Relaxed crystal structures

Li5PbSn (R3m), relaxed in r2SCAN:
{"group": "R3m", "cell": {"a": 4.749, "c": 19.969}, "sites": [["Pb", "3a", 0, 0, 0.0734], ["Sn", "3a", 0, 0, 0.9246], ["Li", "3a", 0, 0, 0.2146], ["Li", "3a", 0, 0, 0.3536], ["Li", "3a", 0, 0, 0.5021], ["Li", "3a", 0, 0, 0.6432], ["Li", "3a", 0, 0, 0.7855]]}

Li4Pb (R-3m), relaxed in r2SCAN:
{"group": "R-3m", "cell": {"a": 4.795, "c": 14.07}, "sites": [["Pb", "3a", 0, 0, 0], ["Li", "6c", 0, 0, 0.2043], ["Li", "6c", 0, 0, 0.3905]]}

Li8TlPb (R-3m), no spin, relaxed in r2SCAN:
{"group": "R-3m", "cell": {"a": 4.757, "c": 28.384}, "sites": [["Pb", "3a", 0, 0, 0], ["Tl", "3b", 0, 0, 0.5], ["Li", "6c", 0, 0, 0.1012], ["Li", "6c", 0, 0, 0.1954], ["Li", "6c", 0, 0, 0.3034], ["Li", "6c", 0, 0, 0.3978]]}

Li6CaPb2 (P-3m1), relaxed in r2SCAN:
{"group": "P-3m1", "cell": {"a": 4.858, "c": 8.79}, "sites": [["Pb", "2d", "1/3", "2/3", 0.2341], ["Ca", "1a", 0, 0, 0], ["Li", "2c", 0, 0, 0.3351], ["Li", "2d", "1/3", "2/3", 0.5679], ["Li", "2d", "1/3", "2/3", 0.8657]]}

Li7PbBi (P3m1), no spin, relaxed in r2SCAN:
{"group": "P3m1", "cell": {"a": 4.763, "c": 8.543}, "sites": [["Pb", "1b", "1/3", "2/3", 0.24], ["Bi", "1c", "2/3", "1/3", 0.7636], ["Li", "1a", 0, 0, 0.0237], ["Li", "1a", 0, 0, 0.3226], ["Li", "1a", 0, 0, 0.6865], ["Li", "1b", "1/3", "2/3", 0.5714], ["Li", "1b", "1/3", "2/3", 0.9042], ["Li", "1c", "2/3", "1/3", 0.4188], ["Li", "1c", "2/3", "1/3", 0.1113]]}

Li6Ga2Pb (P-3m1), no spin, relaxed in r2SCAN:
{"group": "P-3m1", "cell": {"a": 4.482, "c": 8.458}, "sites": [["Pb", "1a", 0, 0, 0], ["Ga", "2d", "1/3", "2/3", 0.543], ["Li", "2c", 0, 0, 0.3398], ["Li", "2d", "1/3", "2/3", 0.2106], ["Li", "2d", "1/3", "2/3", 0.8804]]}

Li4CaPb2 (R-3m), no spin, relaxed in r2SCAN:
{"group": "R-3m", "cell": {"a": 4.885, "c": 21.609}, "sites": [["Pb", "6c", 0, 0, 0.0784], ["Li", "6c", 0, 0, 0.2287], ["Li", "6c", 0, 0, 0.3551], ["Ca", "3b", 0, 0, 0.5]]}

Li5GaPb (R3m), relaxed in r2SCAN:
{"group": "R3m", "cell": {"a": 4.638, "c": 19.533}, "sites": [["Pb", "3a", 0, 0, 0.071], ["Ga", "3a", 0, 0, 0.9289], ["Li", "3a", 0, 0, 0.2145], ["Li", "3a", 0, 0, 0.3529], ["Li", "3a", 0, 0, 0.5026], ["Li", "3a", 0, 0, 0.647], ["Li", "3a", 0, 0, 0.7928]]}

Li6MgPb2 (P3m1), no spin, relaxed in r2SCAN:
{"group": "P3m1", "cell": {"a": 4.804, "c": 8.615}, "sites": [["Pb", "1b", "1/3", "2/3", 0.245], ["Pb", "1c", "2/3", "1/3", 0.7347], ["Li", "1a", 0, 0, 0.1328], ["Li", "1a", 0, 0, 0.4291], ["Li", "1a", 0, 0, 0.7704], ["Mg", "1b", "1/3", "2/3", 0.5854], ["Li", "1b", "1/3", "2/3", 0.9184], ["Li", "1c", "2/3", "1/3", 0.3854], ["Li", "1c", "2/3", "1/3", 0.0751]]}

Li6MgPb2 (P3m1), relaxed in r2SCAN:
{"group": "P3m1", "cell": {"a": 4.804, "c": 8.612}, "sites": [["Pb", "1b", "1/3", "2/3", 0.245], ["Pb", "1c", "2/3", "1/3", 0.7346], ["Li", "1a", 0, 0, 0.1332], ["Li", "1a", 0, 0, 0.4293], ["Li", "1a", 0, 0, 0.7704], ["Mg", "1b", "1/3", "2/3", 0.5853], ["Li", "1b", "1/3", "2/3", 0.9185], ["Li", "1c", "2/3", "1/3", 0.3852], ["Li", "1c", "2/3", "1/3", 0.0751]]}
